Relaxed structures from a DFT study of perovskite SrTiO3 with 2 Er for Ti and 1 O vacancy in 4 formula units; lowest arrangement found, stress-free

They can include metastable forms, forms that only their symmetry keeps from distorting, and reference structures, such as a clean host or a free molecule. Many lattices were held, and may come from another functional. Learned potentials proposed many of the starting structures, and made any amorphous part.

A crystal, started in the perovskite structure (Er2Sr4Ti2O11), loosely relaxed in PBEsol with the lattice free:
{"group": "Pm", "cell": {"a": 5.671, "b": 8.162, "c": 5.783, "beta": 93.23}, "sites": [["Er", "1b", 0.5312, 0.5, 0.9679], ["Er", "1b", 0.9917, 0.5, 0.5354], ["O", "1a", 0.2153, 0, 0.7656], ["O", "1a", 0.2359, 0, 0.2683], ["O", "1a", 0.7075, 0, 0.753], ["O", "1a", 0.7462, 0, 0.2329], ["O", "1b", 0.3595, 0.5, 0.6231], ["O", "1b", 0.6813, 0.5, 0.31], ["O", "1b", 0.8887, 0.5, 0.8767], ["O", "2c", 0.4518, 0.2374, 0.0173], ["O", "2c", 0.9735, 0.2312, 0.5161], ["Sr", "2c", 0.5119, 0.2355, 0.46], ["Sr", "2c", 0.9938, 0.2096, 0.9798], ["Ti", "1a", 0.0058, 0, 0.4754], ["Ti", "1a", 0.4896, 0, 0.9738]]}

A crystal, started in the perovskite structure (2 Er, 11 O, 4 Sr and 2 Ti atoms), loosely relaxed in PBEsol with the lattice free:
19
Lattice="3.9861 4.0776 0.0815 3.9868 -4.0777 -0.0691 -0.0117 -0.1548 -8.3998" pbc="T T T"
O 2.038 -1.617 -8.35
O 6.032 -0.411 -7.109
O 4.344 -2.926 -6.389
Er 6.025 1.549 -6.355
Ti 6.032 -2.071 -6.325
O 3.747 1.166 -6.281
O 6.013 -1.535 -4.599
O 2.125 -2.077 -4.369
Sr 3.959 -3.983 -3.999
Sr 4.037 0.084 -3.926
O 1.926 0.234 -2.487
Er 2.053 -1.932 -2.159
O 4.182 -1.798 -2.186
O 3.923 1.98 -2.234
O 6.191 -0.037 -1.914
Ti 2.064 2.07 -1.876
Sr 0.132 0.082 -0.186
Sr 4.022 0.054 -0.207
O 2.094 1.675 -0.125

A crystal, started in the perovskite structure (Er2Sr4Ti2O11), loosely relaxed in PBEsol with the lattice free:
{"group": "Amm2", "cell": {"a": 7.601, "b": 8.564, "c": 8.75}, "sites": [["Er", "4e", 0.5, 0.242, 0.756], ["O", "2a", 0, 0, 0.6676], ["O", "2b", 0.5, 0, 0.2312], ["O", "2b", 0.5, 0, 0.8317], ["O", "4d", 0, 0.1705, 0.9646], ["O", "4e", 0.5, 0.1958, 0.5092], ["O", "8f", 0.2091, 0.1978, 0.2458], ["Sr", "4c", 0.2605, 0, 0.0366], ["Sr", "4c", 0.2684, 0, 0.4634], ["Ti", "4d", 0, 0.2011, 0.7663]]}

A crystal, started in the perovskite structure (Er2Sr4Ti2O11), loosely relaxed in PBEsol with the lattice free:
{"group": "Pm", "cell": {"a": 6.05, "b": 7.606, "c": 6.214, "beta": 91.48}, "sites": [["Er", "1b", 0.0061, 0.5, 0.5287], ["Er", "1b", 0.5203, 0.5, 0.9826], ["O", "1a", 0.1851, 0, 0.8263], ["O", "1a", 0.276, 0, 0.3484], ["O", "1a", 0.6447, 0, 0.6805], ["O", "1b", 0.1844, 0.5, 0.8346], ["O", "1b", 0.2839, 0.5, 0.2906], ["O", "1b", 0.6848, 0.5, 0.6846], ["O", "1b", 0.796, 0.5, 0.2165], ["O", "2c", 0.5604, 0.2071, 0.0459], ["O", "2c", 0.9494, 0.2133, 0.4637], ["Sr", "2c", 0.0321, 0.269, 0.0708], ["Sr", "2c", 0.5453, 0.2604, 0.4432], ["Ti", "1a", 0.0629, 0, 0.5392], ["Ti", "1a", 0.4909, 0, 0.915]]}

A crystal, started in the perovskite structure (Er2Sr4Ti2O11), relaxed in PBEsol with the lattice free:
{"group": "Pm", "cell": {"a": 5.687, "b": 8.384, "c": 5.706, "beta": 90.14}, "sites": [["Er", "2c", 0.5049, 0.2531, 0.9961], ["O", "1a", 0.5857, 0, 0.0243], ["O", "1a", 0.9005, 0, 0.4936], ["O", "1b", 0.4111, 0.5, 0.9484], ["O", "2c", 0.2173, 0.2237, 0.2568], ["O", "2c", 0.2413, 0.1962, 0.715], ["O", "2c", 0.766, 0.309, 0.282], ["O", "2c", 0.7993, 0.3044, 0.7433], ["Sr", "1a", 0.0153, 0, 0.9886], ["Sr", "1a", 0.4633, 0, 0.4728], ["Sr", "1b", 0.5402, 0.5, 0.5212], ["Sr", "1b", 0.9947, 0.5, 0.0199], ["Ti", "2c", 0.9846, 0.2165, 0.4994]]}

A crystal, started in the perovskite structure (Er2Sr4Ti2O11), relaxed in r2SCAN+rVV10 with the lattice free:
{"group": "Pm", "cell": {"a": 5.706, "b": 8.364, "c": 5.718, "beta": 90.3}, "sites": [["Er", "2c", 0.5047, 0.2538, 0.9962], ["O", "1a", 0.5819, 0, 0.0247], ["O", "1a", 0.9063, 0, 0.4845], ["O", "1b", 0.4126, 0.5, 0.9434], ["O", "2c", 0.2205, 0.2327, 0.2614], ["O", "2c", 0.2393, 0.1956, 0.718], ["O", "2c", 0.7663, 0.3082, 0.2812], ["O", "2c", 0.7975, 0.3015, 0.742], ["Sr", "1a", 0.0135, 0, 0.9913], ["Sr", "1a", 0.467, 0, 0.4769], ["Sr", "1b", 0.5318, 0.5, 0.5162], ["Sr", "1b", 0.9965, 0.5, 0.02], ["Ti", "2c", 0.9857, 0.2181, 0.4996]]}

A crystal, started in the perovskite structure (Er2Sr4Ti2O11), relaxed in LDA with the lattice free:
{"group": "Pm", "cell": {"a": 5.635, "b": 8.297, "c": 5.65, "beta": 90.23}, "sites": [["Er", "2c", 0.5054, 0.2534, 0.9958], ["O", "1a", 0.587, 0, 0.0259], ["O", "1a", 0.9002, 0, 0.4919], ["O", "1b", 0.4092, 0.5, 0.9442], ["O", "2c", 0.2176, 0.2259, 0.2567], ["O", "2c", 0.2419, 0.1945, 0.7153], ["O", "2c", 0.7651, 0.3101, 0.2824], ["O", "2c", 0.8, 0.3053, 0.7444], ["Sr", "1a", 0.0163, 0, 0.9891], ["Sr", "1a", 0.4639, 0, 0.4717], ["Sr", "1b", 0.5373, 0.5, 0.5205], ["Sr", "1b", 0.995, 0.5, 0.022], ["Ti", "2c", 0.9843, 0.2171, 0.4998]]}
